Relaxed crystal structures

Li3AgGa (P21/m), relaxed in r2SCAN:
{"group": "P2_1/m", "cell": {"a": 5.319, "b": 4.348, "c": 6.895, "beta": 100.88}, "sites": [["Li", "2e", 0.0461, 0.25, 0.3455], ["Li", "2e", 0.2554, 0.25, 0.755], ["Li", "2e", 0.4331, 0.25, 0.1528], ["Ag", "2e", 0.6564, 0.25, 0.5686], ["Ga", "2e", 0.8648, 0.25, 0.954]]}

Li2AuGa (F-43m), relaxed in r2SCAN:
{"group": "F-43m", "cell": {"a": 6.172}, "sites": [["Li", "4a", 0, 0, 0], ["Li", "4c", 0.25, 0.25, 0.25], ["Au", "4b", 0.5, 0.5, 0.5], ["Ga", "4d", 0.75, 0.75, 0.75]]}

Li4Zn3Ga (P-4m2), relaxed in r2SCAN:
{"group": "P-4m2", "cell": {"a": 4.319, "c": 6.084}, "sites": [["Li", "1a", 0, 0, 0], ["Li", "1c", 0.5, 0.5, 0.5], ["Li", "2g", 0, 0.5, 0.2481], ["Zn", "1b", 0.5, 0.5, 0], ["Zn", "2g", 0, 0.5, 0.7498], ["Ga", "1d", 0, 0, 0.5]]}

LiAgGa (P63/mmc), relaxed in r2SCAN:
{"group": "P6_3/mmc", "cell": {"a": 4.499, "c": 5.596}, "sites": [["Li", "2a", 0, 0, 0], ["Ag", "2c", "1/3", "2/3", 0.25], ["Ga", "2d", "1/3", "2/3", 0.75]]}

LiAgGa (P-6m2), relaxed in r2SCAN:
{"group": "P-6m2", "cell": {"a": 4.501, "c": 2.806}, "sites": [["Li", "1a", 0, 0, 0], ["Ag", "1d", "1/3", "2/3", 0.5], ["Ga", "1f", "2/3", "1/3", 0.5]]}

Li3Pd2Ga3 (R3m), relaxed in r2SCAN:
{"group": "R3m", "cell": {"a": 4.3, "c": 21.022}, "sites": [["Li", "3a", 0, 0, 0], ["Li", "3a", 0, 0, 0.1268], ["Li", "3a", 0, 0, 0.5002], ["Pd", "3a", 0, 0, 0.2536], ["Pd", "3a", 0, 0, 0.7467], ["Ga", "3a", 0, 0, 0.3787], ["Ga", "3a", 0, 0, 0.6235], ["Ga", "3a", 0, 0, 0.8719]]}

Li3CaGa2 (Cmcm), relaxed in r2SCAN:
{"group": "Cmcm", "cell": {"a": 4.544, "b": 23.978, "c": 4.322}, "sites": [["Li", "4c", 0, 0.0399, 0.25], ["Li", "4c", 0, 0.4585, 0.25], ["Li", "4c", 0, 0.6083, 0.25], ["Ca", "4c", 0, 0.2981, 0.25], ["Ga", "4c", 0, 0.1651, 0.25], ["Ga", "4c", 0, 0.8941, 0.25]]}

Li3MgGa2 (C2/m), relaxed in r2SCAN:
{"group": "C2/m", "cell": {"a": 13.104, "b": 4.467, "c": 8.315, "beta": 121.62}, "sites": [["Li", "4i", 0.0422, 0, 0.376], ["Li", "4i", 0.2842, 0, 0.4314], ["Li", "4i", 0.3895, 0, 0.1988], ["Mg", "4i", 0.1297, 0, 0.0298], ["Ga", "4i", 0.209, 0, 0.7628], ["Ga", "4i", 0.4157, 0, 0.8098]]}

Li3CaGa2 (C2/m), relaxed in PBEsol:
{"group": "C2/m", "cell": {"a": 13.343, "b": 4.396, "c": 9.074, "beta": 121.81}, "sites": [["Li", "4i", 0.0488, 0, 0.3886], ["Li", "4i", 0.2612, 0, 0.4247], ["Li", "4i", 0.4216, 0, 0.3137], ["Ca", "4i", 0.1335, 0, 0.0051], ["Ga", "4i", 0.2059, 0, 0.7241], ["Ga", "4i", 0.4159, 0, 0.7885]]}

Li3CaGa2 (Cmcm), relaxed in PBEsol:
{"group": "Cmcm", "cell": {"a": 4.508, "b": 23.585, "c": 4.31}, "sites": [["Li", "4c", 0, 0.0385, 0.25], ["Li", "4c", 0, 0.4592, 0.25], ["Li", "4c", 0, 0.6074, 0.25], ["Ca", "4c", 0, 0.2982, 0.25], ["Ga", "4c", 0, 0.165, 0.25], ["Ga", "4c", 0, 0.8959, 0.25]]}
